Relaxed structures from a DFT study of interstitial H in amorphous InGaZnO4 (cooled at 270 K/ps)

They can include metastable forms and reference structures, such as a clean host or a free molecule. Learned potentials proposed many of the starting structures, and made any amorphous part.

A periodic cell (Ga24HIn24O96Zn24, charge -1), relaxed in r2SCAN:
169
Lattice="12.9061 0 0 0 12.9061 0 0 0 12.9061" pbc="T T T"
O 2.36 6.868 0.338
Zn 5.643 2.938 0.415
O 4.187 4.145 0.407
Zn 6.419 7.39 0.418
O 4.369 1.373 0.663
Ga 10.648 10.39 0.711
O 6.003 11.914 0.788
O 11.376 12.047 0.806
O 10.07 4.202 0.858
O 12.085 6.048 1.041
O 7.46 2.744 1.081
Zn 10.527 2.298 1.265
O 8.914 10.474 1.329
O 11.602 9.025 1.446
Zn 0.893 2.157 1.535
In 8.018 4.72 1.494
In 3.145 8.397 1.606
In 1.109 5.907 1.677
O 4.946 7.286 1.659
O 1.576 10.115 1.654
O 1.675 3.957 1.883
O 9.581 0.791 2.112
O 12.1 1.654 2.321
O 8.189 7.474 2.319
Zn 7.818 1.334 2.411
Zn 10.935 5.292 2.391
Ga 4.236 1.138 2.531
Ga 8.268 9.278 2.544
Ga 11.204 12.859 2.54
O 2.227 1.109 2.567
In 1.929 11.953 2.58
Zn 6.025 11.827 2.781
O 1.432 7.582 2.937
O 6.581 9.968 2.935
In 0.033 9.232 3.048
O 12.581 11.546 3.146
O 6.081 0.855 3.172
O 4.291 2.886 3.213
O 6.553 5.149 3.16
Ga 5.065 6.317 3.191
O 4.052 12.159 3.2
O 9.176 5.02 3.308
Ga 2.83 3.989 3.353
O 3.727 8.862 3.685
O 12.285 4.966 3.773
O 3.455 5.705 3.786
Ga 7.817 6.54 3.885
O 7.787 2.527 4.042
Zn 5.966 3.445 3.95
O 11.642 7.732 3.952
O 9.42 9.79 3.963
Ga 5.5 9.092 4.137
O 6.111 7.369 4.385
O 1.76 3.263 4.633
O 1.813 12.219 4.641
O 10.566 12.509 4.592
Zn 1.923 1.351 4.717
Ga 9.032 3.697 4.684
O 7.568 12.223 4.748
In 12.582 3.2 4.889
In 2.441 7.743 4.948
Ga 10.223 8.402 4.889
Ga 12.38 6.364 4.952
Ga 9.174 11.339 5.002
O 10.558 2.826 5.115
O 0.811 9.291 5.104
Ga 6.89 1.169 5.2
O 8.981 7.114 5.173
In 12.675 12.2 5.167
In 3.74 12.017 5.44
O 5.408 10.214 5.601
O 0.034 1.27 5.719
O 5.82 2.784 5.786
Zn 10.156 1.129 5.898
O 1.096 6.367 5.855
O 5.516 0.104 6.105
O 8.34 4.655 6.091
Ga 6.698 11.42 6.34
O 11.289 6.284 6.439
O 10.966 9.257 6.359
O 2.751 1.095 6.519
O 8.218 1.431 6.536
Ga 12.787 9.647 6.645
O 8.443 10.622 6.574
Ga 9.48 5.954 6.748
Zn 4.427 1.909 6.761
O 0.218 3.755 6.908
O 3.306 7.903 6.939
Zn 6.598 4.064 7.038
O 3.046 10.913 6.996
O 12.749 11.43 7.067
O 5.798 5.775 7.235
Ga 1.302 5.179 7.294
O 10.172 12.841 7.477
In 4.564 9.582 7.584
In 1.103 1.781 7.722
O 8.838 7.365 7.766
In 9.539 9.396 7.941
O 2.909 4.852 8.031
Zn 7.027 6.953 7.997
O 6.02 11.012 8.046
Zn 11.917 7.101 8.092
Ga 8.701 0.776 8.192
O 0.303 8.797 8.238
Zn 11.819 3.911 8.431
O 10.074 4.862 8.4
O 4.499 2.565 8.541
In 4.258 6.381 8.466
Zn 2.165 8.548 8.454
O 12.064 1.906 8.613
Zn 2.365 11.518 8.644
O 5.577 8.142 8.739
In 11.845 12.612 8.69
O 0.189 5.717 8.759
O 7.119 3.648 8.916
O 7.256 0.279 9.21
Ga 8.917 3.714 9.229
O 1.161 12.827 9.197
O 10.845 8.101 9.295
O 10.863 10.783 9.331
O 9.417 1.977 9.393
O 1.67 2.838 9.422
O 3.235 9.944 9.429
Ga 3.341 3.636 9.562
O 8.359 9.565 9.674
Ga 6.121 11.768 9.684
In 5.942 1.858 9.751
O 2.778 7.29 9.832
Zn 9.464 6.897 9.944
O 7.551 6.593 9.999
O 4.633 4.994 10.224
In 12.303 9.441 10.216
O 4.899 0.074 10.46
Zn 11.085 2.005 10.464
In 1.085 6.326 10.564
In 6.684 8.495 10.569
Ga 9.568 10.481 10.667
O 11.78 0.186 10.846
O 11.769 3.842 10.914
In 6.712 4.891 10.877
Zn 3.73 8.767 10.946
H 3.675 2.577 11.011
O 6.027 10.55 11.033
Zn 0.721 3.29 11.058
O 8.853 4.142 11.068
In 0.912 0.082 11.333
O 0.631 10.77 11.335
O 2.033 4.736 11.37
O 0.133 7.896 11.416
O 6.486 2.757 11.506
O 5.063 7.466 11.641
O 10.28 6.42 11.664
O 8.86 11.816 11.663
O 10.692 9.597 11.894
Ga 10.44 4.629 11.955
Zn 8.284 2.432 12.118
In 3.843 5.802 12.167
O 10.065 1.857 12.292
Zn 10.373 12.883 12.277
O 1.191 1.941 12.442
In 4.491 12.488 12.431
O 7.528 8.701 12.501
Zn 3.06 2.727 12.588
O 3.374 9.543 12.686
Ga 1.811 10.447 12.679
O 2.403 12.237 12.736
In 11.467 7.645 12.778
In 7.361 10.741 12.752
O 6.909 5.532 12.901

A periodic cell (Ga24HIn24O96Zn24, charge -1), relaxed in HSE06:
169
Lattice="12.9061 0 0 0 12.9061 0 0 0 12.9061" pbc="T T T"
Zn 5.646 2.948 0.404
O 4.183 4.145 0.378
O 2.383 6.856 0.369
Zn 6.39 7.369 0.401
O 4.383 1.372 0.662
Ga 10.632 10.365 0.713
O 5.973 11.867 0.757
O 11.344 12.022 0.811
O 10.07 4.202 0.853
O 7.462 2.756 1.085
O 12.105 6.057 1.062
Zn 10.526 2.285 1.252
O 8.898 10.436 1.319
O 11.624 9.027 1.442
Zn 0.908 2.151 1.521
In 8.019 4.722 1.497
In 3.149 8.392 1.613
In 1.125 5.91 1.681
O 4.959 7.323 1.69
O 1.586 10.152 1.666
O 1.669 3.963 1.884
O 9.587 0.793 2.138
O 12.108 1.636 2.278
O 8.194 7.479 2.343
Zn 7.819 1.34 2.417
Zn 10.939 5.279 2.39
O 2.234 1.085 2.55
Ga 4.24 1.13 2.528
Ga 11.213 12.858 2.525
Ga 8.254 9.278 2.567
In 1.922 11.95 2.631
Zn 5.984 11.807 2.745
O 1.434 7.597 2.934
In 0.037 9.236 3.046
O 6.577 9.971 2.967
O 6.082 0.826 3.15
O 4.287 2.868 3.216
O 6.551 5.149 3.162
Ga 5.066 6.318 3.195
O 12.584 11.559 3.162
O 4.037 12.158 3.227
Ga 2.832 3.979 3.342
O 9.167 5.005 3.297
O 3.725 8.855 3.697
O 12.266 4.966 3.795
O 3.461 5.686 3.76
Ga 7.813 6.535 3.891
Zn 5.96 3.44 3.954
O 11.651 7.754 3.964
O 9.41 9.793 3.979
O 7.779 2.515 4.052
Ga 5.496 9.08 4.154
O 6.11 7.361 4.393
O 1.742 3.259 4.604
O 10.568 12.496 4.616
Zn 1.916 1.36 4.735
Ga 9.026 3.692 4.68
O 1.812 12.235 4.672
O 7.587 12.238 4.805
In 12.577 3.208 4.899
Ga 10.219 8.4 4.89
Ga 12.377 6.374 4.951
In 2.422 7.781 4.957
Ga 9.181 11.333 5.031
O 10.556 2.829 5.107
O 0.8 9.306 5.107
Ga 6.9 1.17 5.224
O 8.989 7.106 5.165
In 12.669 12.219 5.174
In 3.744 12.024 5.447
O 5.416 10.201 5.616
O 0.029 1.281 5.715
O 5.825 2.781 5.79
O 1.099 6.378 5.841
Zn 10.147 1.128 5.891
O 5.508 0.104 6.101
O 8.335 4.664 6.07
Ga 6.702 11.41 6.342
O 11.286 6.291 6.432
O 10.957 9.244 6.368
O 2.743 1.118 6.536
O 8.227 1.453 6.551
Ga 12.767 9.655 6.647
O 8.449 10.605 6.594
Ga 9.482 5.946 6.746
Zn 4.438 1.896 6.768
O 0.238 3.755 6.896
O 3.307 7.925 6.93
Zn 6.603 4.074 7.038
O 3.069 10.93 7
O 12.724 11.435 7.057
Ga 1.307 5.187 7.277
O 5.798 5.781 7.254
O 10.173 12.857 7.497
In 4.568 9.595 7.594
In 1.107 1.784 7.731
O 8.839 7.351 7.761
In 9.535 9.371 7.944
O 2.914 4.867 8.012
Zn 7.027 6.962 8.016
O 6.023 11.024 8.047
Zn 11.9 7.099 8.092
Ga 8.712 0.801 8.201
O 0.297 8.812 8.238
O 10.082 4.819 8.349
Zn 11.809 3.883 8.376
Zn 2.162 8.555 8.437
O 4.526 2.565 8.54
In 4.255 6.391 8.454
O 12.083 1.898 8.613
Zn 2.376 11.522 8.647
O 0.192 5.723 8.732
O 5.566 8.15 8.74
In 11.84 12.609 8.693
O 7.128 3.665 8.924
O 7.266 0.301 9.21
Ga 8.922 3.731 9.234
O 1.156 12.823 9.193
O 10.846 8.101 9.302
O 10.871 10.776 9.342
O 9.426 1.999 9.397
O 1.689 2.854 9.409
O 3.229 9.94 9.424
Ga 3.359 3.642 9.525
O 8.389 9.496 9.695
Ga 6.138 11.788 9.677
In 5.959 1.873 9.755
O 2.765 7.285 9.809
O 7.536 6.607 10.018
Zn 9.432 6.988 10.027
O 4.626 4.996 10.211
In 12.305 9.436 10.221
O 4.928 0.091 10.46
Zn 11.083 2.011 10.476
In 1.075 6.323 10.519
In 6.65 8.501 10.57
Ga 9.579 10.449 10.669
O 11.789 0.192 10.839
O 11.772 3.835 10.944
In 6.704 4.9 10.875
Zn 3.691 8.747 10.949
H 3.695 2.569 10.985
O 6.057 10.558 11.005
Zn 0.734 3.295 11.052
O 8.861 4.164 11.065
In 0.913 0.073 11.314
O 2.004 4.767 11.378
O 0.132 7.877 11.393
O 0.616 10.761 11.353
O 6.492 2.778 11.496
O 5.037 7.445 11.632
O 10.291 6.434 11.698
O 8.866 11.776 11.663
O 10.696 9.572 11.901
Ga 10.445 4.641 11.957
Zn 8.29 2.463 12.125
In 3.811 5.788 12.145
O 10.05 1.834 12.293
Zn 10.375 12.866 12.262
O 1.204 1.927 12.418
In 4.501 12.517 12.412
O 7.484 8.695 12.491
Zn 3.073 2.712 12.562
O 2.434 12.234 12.646
O 3.336 9.508 12.692
Ga 1.814 10.466 12.687
In 7.359 10.724 12.74
In 11.51 7.639 12.789
O 6.917 5.518 12.901

A periodic cell (Ga24HIn24O96Zn24, charge -1), relaxed in r2SCAN:
169
Lattice="12.9061 0 0 0 12.9061 0 0 0 12.9061" pbc="T T T"
O 2.167 12.334 0.026
Zn 2.811 3.079 0.165
O 2.504 7.231 0.185
Zn 6.354 7.419 0.332
Zn 5.561 3.164 0.395
O 4.247 1.679 0.662
Ga 10.638 10.429 0.743
O 6.339 12.2 0.743
O 10.053 4.255 0.827
O 11.282 12.12 0.867
O 12.121 6.109 1.016
O 7.36 2.839 1.145
In 1.248 5.939 1.167
Zn 10.449 2.355 1.306
O 8.878 10.455 1.259
In 8.018 4.814 1.515
O 11.579 9.048 1.467
In 3.242 8.523 1.65
O 1.548 10.051 1.647
Zn 0.819 2.201 1.658
O 5.033 7.409 1.731
O 1.809 4.024 1.816
O 9.523 0.893 2.219
O 4.029 12.231 2.204
Zn 10.991 5.286 2.343
O 8.228 7.473 2.344
Zn 7.691 1.353 2.399
O 12.029 1.803 2.442
In 1.919 12.043 2.429
Ga 4.184 1.285 2.498
Ga 8.247 9.289 2.502
Ga 11.164 0.042 2.614
Zn 5.992 11.848 2.648
O 2.208 1.25 2.703
O 1.523 7.438 2.821
O 6.574 10.02 2.942
In 0.122 9.025 2.963
O 4.325 3.07 3.132
O 12.71 11.801 3.067
O 6.577 5.205 3.215
Ga 5.127 6.408 3.242
O 5.937 0.819 3.302
O 9.21 4.994 3.302
Ga 2.829 4.123 3.421
O 3.735 8.894 3.724
O 12.209 4.815 3.764
O 3.545 5.785 3.917
Ga 7.856 6.559 3.926
O 11.651 7.628 3.89
O 9.447 9.773 3.918
Zn 5.97 3.498 4.015
O 7.738 2.502 4.06
Ga 5.507 9.147 4.158
O 6.17 7.449 4.444
O 2.099 12.185 4.546
O 1.763 3.337 4.647
Ga 9.055 3.639 4.638
O 10.607 12.456 4.59
Zn 2.025 1.403 4.766
In 12.552 3.048 4.809
Ga 10.276 8.388 4.832
O 7.57 12.202 4.831
Ga 12.356 6.239 4.877
In 2.469 7.647 4.886
O 0.839 9.273 5.005
Ga 9.188 11.306 4.977
In 12.851 12.151 5.098
Ga 6.856 1.124 5.218
O 10.531 2.735 5.181
O 9.035 7.114 5.194
O 5.333 10.262 5.62
O 0.162 1.198 5.677
O 5.788 2.726 5.809
O 1.071 6.315 5.771
In 3.658 11.991 5.843
Zn 10.085 1.036 5.927
O 8.339 4.631 6.019
O 5.494 0.046 6.207
O 11.08 9.124 6.341
O 11.314 6.132 6.398
Ga 6.728 11.34 6.396
O 8.499 10.52 6.537
O 2.774 1.082 6.604
O 8.173 1.401 6.575
Ga 0.003 9.623 6.612
Ga 9.507 5.878 6.725
Zn 4.53 1.788 6.887
O 0.24 3.603 6.873
O 3.278 7.825 6.937
Zn 6.692 3.971 7.016
O 12.737 11.409 6.995
Ga 1.288 5.075 7.135
O 5.844 5.673 7.143
O 2.843 10.692 7.141
O 10.127 12.806 7.54
In 4.545 9.5 7.599
O 2.98 4.708 7.673
In 1.151 1.754 7.844
O 8.89 7.279 7.781
Zn 7.059 6.861 7.92
Zn 11.97 7.114 7.937
In 9.623 9.329 7.892
O 6.117 10.809 8.074
Ga 8.608 0.7 8.235
In 4.242 6.339 8.248
O 0.392 8.741 8.199
Zn 11.763 3.838 8.286
O 10.033 4.726 8.334
O 0.153 5.604 8.599
O 5.597 8.019 8.642
Zn 2.219 8.431 8.644
O 12.105 1.877 8.662
O 4.456 2.302 8.71
In 11.864 12.582 8.675
O 7.081 3.576 8.922
Zn 2.638 11.577 8.888
H 4.179 12.296 8.891
O 7.08 0.195 9.129
Ga 8.881 3.639 9.244
Ga 3.412 3.693 9.207
O 10.949 8.042 9.24
O 1.186 12.83 9.247
O 10.944 10.738 9.3
O 9.351 1.888 9.449
O 1.784 2.959 9.583
O 3.269 9.779 9.555
Ga 5.702 11.813 9.622
O 8.516 9.406 9.677
O 2.677 6.88 9.772
In 6.002 1.785 9.923
O 7.553 6.536 9.947
Zn 9.476 6.928 9.887
O 4.567 4.928 10.051
In 12.385 9.421 10.178
In 0.801 6.225 10.443
In 6.757 8.47 10.437
Zn 11.044 1.992 10.485
Ga 9.642 10.452 10.636
O 11.754 0.176 10.872
O 11.735 3.831 10.901
In 6.68 4.91 10.873
O 5.911 10.441 10.888
O 5.083 0.156 10.977
O 8.838 4.135 11.056
Zn 0.695 3.346 11.174
Zn 4.165 9.276 11.166
O 0.746 10.737 11.289
In 0.861 0.108 11.395
O 0.111 7.87 11.402
O 8.874 11.804 11.546
O 6.469 2.886 11.555
O 10.278 6.444 11.615
O 5.085 7.573 11.558
In 3.643 6.057 11.743
Ga 10.415 4.654 11.92
O 1.543 4.989 11.902
O 10.761 9.644 11.908
Zn 8.246 2.503 12.225
O 10.014 1.864 12.34
Zn 10.303 12.891 12.284
O 7.488 8.743 12.43
O 1.164 2.024 12.543
In 7.334 10.79 12.61
Ga 1.836 10.476 12.717
In 11.425 7.687 12.763
O 4.157 4.399 12.9
O 6.933 5.583 12.886
O 3.608 9.981 12.872
In 4.403 12.543 12.876

A periodic cell (Ga24HIn24O96Zn24, charge -1), relaxed in HSE06:
169
Lattice="12.9061 0 0 0 12.9061 0 0 0 12.9061" pbc="T T T"
Zn 2.815 3.078 0.166
O 2.507 7.19 0.191
Zn 6.349 7.4 0.322
Zn 5.568 3.175 0.37
O 4.259 1.692 0.67
Ga 10.622 10.394 0.746
O 6.302 12.155 0.718
O 10.053 4.252 0.809
O 11.257 12.081 0.87
O 12.136 6.105 1.024
O 7.363 2.844 1.134
In 1.25 5.918 1.162
Zn 10.442 2.338 1.272
O 8.864 10.42 1.257
In 8.021 4.805 1.509
O 11.597 9.032 1.459
Zn 0.824 2.184 1.648
In 3.235 8.496 1.645
O 5.026 7.396 1.727
O 1.541 10.074 1.673
O 1.816 4.021 1.815
O 9.518 0.881 2.208
O 4.013 12.243 2.194
Zn 11 5.259 2.34
O 8.219 7.477 2.349
Zn 7.695 1.365 2.404
O 12.017 1.785 2.358
Ga 4.185 1.284 2.5
Ga 8.228 9.287 2.52
In 1.925 12.037 2.471
Ga 11.166 0.048 2.586
Zn 5.962 11.836 2.625
O 2.21 1.24 2.704
O 1.529 7.431 2.808
In 0.132 8.997 2.957
O 6.562 10.019 2.963
O 12.715 11.856 3.078
O 4.309 3.054 3.159
O 6.575 5.203 3.211
Ga 5.126 6.407 3.24
O 5.941 0.811 3.29
O 9.202 4.977 3.283
Ga 2.823 4.121 3.425
O 3.737 8.862 3.719
O 12.19 4.821 3.798
O 3.546 5.779 3.91
Ga 7.852 6.556 3.917
O 11.654 7.644 3.902
O 9.427 9.767 3.933
Zn 5.967 3.493 4.014
O 7.736 2.498 4.066
Ga 5.499 9.137 4.172
O 6.17 7.442 4.437
O 1.742 3.347 4.64
Ga 9.053 3.638 4.633
O 2.091 12.197 4.571
O 10.592 12.449 4.595
Zn 2.002 1.416 4.767
Ga 10.268 8.386 4.837
In 12.549 3.095 4.891
Ga 12.356 6.258 4.886
In 2.47 7.647 4.89
O 7.567 12.199 4.855
O 0.834 9.25 5.003
Ga 9.182 11.3 4.99
In 12.821 12.19 5.098
Ga 6.852 1.12 5.219
O 10.53 2.73 5.161
O 9.044 7.093 5.178
O 5.334 10.242 5.633
O 0.153 1.222 5.679
O 5.797 2.725 5.811
O 1.077 6.317 5.771
Zn 10.074 1.033 5.918
In 3.631 12.019 5.879
O 8.36 4.625 6.024
O 5.471 0.044 6.187
O 11.071 9.128 6.343
O 11.322 6.153 6.406
Ga 6.719 11.334 6.388
O 8.5 10.518 6.549
O 2.761 1.106 6.615
O 8.17 1.385 6.573
Ga 12.897 9.631 6.601
Ga 9.52 5.877 6.728
Zn 4.529 1.798 6.883
O 0.254 3.621 6.916
O 3.287 7.838 6.936
Zn 6.694 3.987 7.012
O 12.725 11.416 6.973
Ga 1.29 5.101 7.156
O 5.845 5.684 7.159
O 2.856 10.7 7.154
In 4.552 9.517 7.606
O 10.135 12.82 7.554
O 2.982 4.742 7.686
O 8.894 7.28 7.766
In 1.161 1.757 7.871
Zn 7.062 6.878 7.925
In 9.617 9.322 7.891
Zn 11.971 7.128 7.952
O 6.111 10.833 8.07
Ga 8.613 0.706 8.234
In 4.25 6.361 8.249
O 0.386 8.765 8.198
O 10.047 4.726 8.334
Zn 11.789 3.847 8.356
O 0.169 5.634 8.62
O 5.6 8.037 8.64
Zn 2.219 8.446 8.622
O 12.128 1.863 8.671
O 4.478 2.333 8.702
In 11.865 12.581 8.678
O 7.092 3.589 8.92
Zn 2.652 11.576 8.907
H 4.194 12.319 8.892
O 7.089 0.209 9.138
Ga 8.887 3.649 9.235
Ga 3.426 3.713 9.199
O 10.942 8.063 9.241
O 10.95 10.742 9.315
O 1.188 12.822 9.254
O 9.357 1.904 9.428
O 1.808 2.963 9.573
O 3.272 9.78 9.554
Ga 5.717 11.82 9.63
O 8.516 9.395 9.673
O 2.695 6.902 9.769
In 6.004 1.791 9.911
Zn 9.476 6.95 9.904
O 4.573 4.943 10.05
O 7.554 6.547 9.951
In 12.381 9.428 10.184
In 0.841 6.254 10.447
In 6.75 8.472 10.435
Zn 11.028 1.971 10.49
Ga 9.646 10.426 10.637
O 11.766 0.169 10.875
O 11.731 3.81 10.887
In 6.689 4.915 10.858
O 5.909 10.44 10.883
O 5.093 0.172 10.97
O 8.843 4.141 11.046
Zn 0.703 3.343 11.164
Zn 4.161 9.269 11.17
O 0.729 10.729 11.316
In 0.865 0.092 11.388
O 0.106 7.873 11.389
O 6.47 2.897 11.529
O 5.087 7.561 11.547
O 10.305 6.438 11.615
O 8.875 11.766 11.555
In 3.657 6.053 11.744
Ga 10.419 4.649 11.906
O 1.538 4.988 11.88
O 10.751 9.615 11.913
Zn 8.241 2.515 12.214
O 9.992 1.838 12.32
Zn 10.305 12.867 12.281
O 7.468 8.739 12.415
O 1.179 2.013 12.521
In 7.331 10.772 12.604
Ga 1.832 10.481 12.737
In 11.448 7.673 12.762
O 4.154 4.398 12.882
O 6.942 5.564 12.878
O 3.565 9.906 12.883
O 2.208 12.329 12.882
In 4.401 12.588 12.862

A periodic cell (Ga24HIn24O96Zn24, charge -1), relaxed in r2SCAN:
169
Lattice="12.9061 0 0 0 12.9061 0 0 0 12.9061" pbc="T T T"
O 2.569 7.09 0.115
Zn 2.783 2.896 0.221
O 4.227 4.06 0.241
Zn 5.573 2.681 0.261
O 1.996 12.244 0.412
Zn 6.661 7.421 0.583
Ga 10.566 10.444 0.612
O 4.198 1.354 0.769
O 9.988 4.254 0.774
O 5.98 11.978 0.785
O 11.398 12.044 0.842
O 7.398 2.662 0.95
O 12.073 6.166 1.083
Zn 10.388 2.328 1.174
In 1.195 5.848 1.15
In 7.912 4.631 1.373
O 11.487 9.061 1.436
O 8.884 10.534 1.372
O 4.928 7.123 1.589
In 3.175 8.453 1.627
Zn 0.796 2.13 1.687
O 1.496 9.957 1.742
O 1.758 3.968 1.895
O 9.496 0.826 2.077
O 8.104 7.413 2.221
O 11.955 1.751 2.285
Zn 10.946 5.272 2.345
Zn 7.732 1.354 2.385
Ga 11.137 0.013 2.507
Ga 8.268 9.232 2.463
Ga 4.142 1.184 2.627
In 1.747 12.021 2.577
O 2.172 1.199 2.778
O 1.536 7.373 2.776
O 6.553 9.888 2.83
Zn 6.079 11.823 2.76
In 0.049 8.928 2.93
O 4.007 12.071 3.002
O 6.538 5.055 3.112
O 12.586 11.758 3.14
O 5.989 0.886 3.215
O 9.126 4.965 3.209
Ga 5.085 6.241 3.196
O 4.236 2.958 3.271
Ga 2.758 4.048 3.49
O 3.786 8.857 3.686
Ga 7.872 6.444 3.834
O 12.12 4.86 3.861
O 11.62 7.624 3.92
O 9.389 9.69 3.908
Zn 5.925 3.406 4.025
O 3.515 5.717 3.953
O 7.758 2.466 4.099
Ga 5.588 9.006 4.106
O 6.17 7.289 4.334
O 10.478 12.494 4.497
Ga 9.006 3.707 4.63
O 7.473 12.1 4.561
O 1.868 12.225 4.723
O 1.718 3.304 4.763
Ga 9.126 11.28 4.846
Zn 1.934 1.359 4.9
In 2.488 7.631 4.883
Ga 10.25 8.374 4.878
In 12.521 3.183 5.017
Ga 12.348 6.287 4.963
O 0.852 9.17 4.974
O 9.029 7.062 5.11
In 3.852 11.636 5.097
In 12.589 12.272 5.144
Ga 6.796 1.1 5.165
O 10.472 2.804 5.163
O 5.5 10.14 5.559
Zn 10.029 1.089 5.793
O 0.032 1.288 5.752
O 1.09 6.35 5.825
O 5.783 2.695 5.872
O 5.383 0.015 5.967
O 8.28 4.697 5.997
O 11.024 9.328 6.271
Ga 6.77 11.437 6.287
O 11.301 6.331 6.482
Ga 12.871 9.616 6.527
O 8.512 10.637 6.49
O 8.095 0.921 6.573
O 2.621 1.139 6.797
Ga 9.481 5.928 6.764
Zn 4.478 1.667 6.905
O 3.315 7.971 6.942
O 3.132 10.852 6.872
O 0.21 3.822 7.024
Zn 6.528 4.129 6.978
O 0.082 11.417 6.976
O 5.752 5.858 7.209
Ga 1.307 5.257 7.309
O 10.494 0.047 7.351
Zn 1.993 12.174 7.49
In 4.66 9.648 7.591
O 8.845 7.385 7.728
O 2.985 4.891 7.884
In 9.6 9.416 7.897
In 1.105 2.057 7.978
O 6.098 11.1 7.977
Zn 7.046 6.931 8.055
Zn 12 7.134 8.116
Ga 8.912 0.492 8.191
O 0.33 8.844 8.169
O 10.034 4.766 8.287
In 4.238 6.531 8.427
Zn 2.173 8.698 8.421
Zn 11.818 4.073 8.62
O 4.466 2.382 8.726
O 5.607 8.213 8.74
In 11.981 12.695 8.737
O 12.071 2.08 8.763
O 7.115 3.876 8.796
O 0.309 5.792 8.846
O 1.169 0.075 9.022
Ga 8.862 3.632 9.112
O 10.912 8.149 9.25
O 8.386 12.013 9.249
Ga 3.469 3.78 9.343
O 10.947 10.877 9.268
O 9.274 1.866 9.369
O 3.377 9.954 9.517
Ga 6.564 11.847 9.592
O 1.828 3.059 9.741
H 3.162 10.877 9.718
O 2.773 7.416 9.806
O 8.548 9.329 9.76
O 7.477 6.625 10.037
Zn 9.35 7.249 10.021
In 5.265 1.094 10.122
O 4.507 5.056 10.265
In 12.276 9.524 10.255
Ga 9.459 10.794 10.446
Zn 11.023 2.007 10.465
In 6.688 8.558 10.613
In 6.661 4.768 10.694
In 1.202 6.423 10.698
O 11.642 3.906 10.848
O 12.03 0.28 10.886
O 6.196 10.658 10.944
O 3.478 0.121 11.024
O 8.744 4.051 10.995
Zn 3.641 8.797 11.134
O 0.817 10.815 11.233
In 1.284 0.174 11.255
O 6.304 2.547 11.326
Zn 0.583 3.381 11.263
O 0.125 7.983 11.472
O 10.13 6.487 11.662
O 5.085 7.671 11.679
O 10.691 9.672 11.811
Zn 8.162 2.263 11.882
Ga 10.287 4.683 11.855
O 9.027 11.832 11.872
O 1.384 4.94 12.061
Zn 10.615 0.018 12.246
O 9.988 1.833 12.207
O 1.182 1.998 12.55
In 4.3 5.951 12.473
O 7.548 8.782 12.561
In 11.374 7.698 12.741
In 7.382 10.839 12.749
O 6.723 5.517 12.808
O 3.395 9.909 12.763
Ga 1.601 10.473 12.829
In 4.129 12.229 12.829
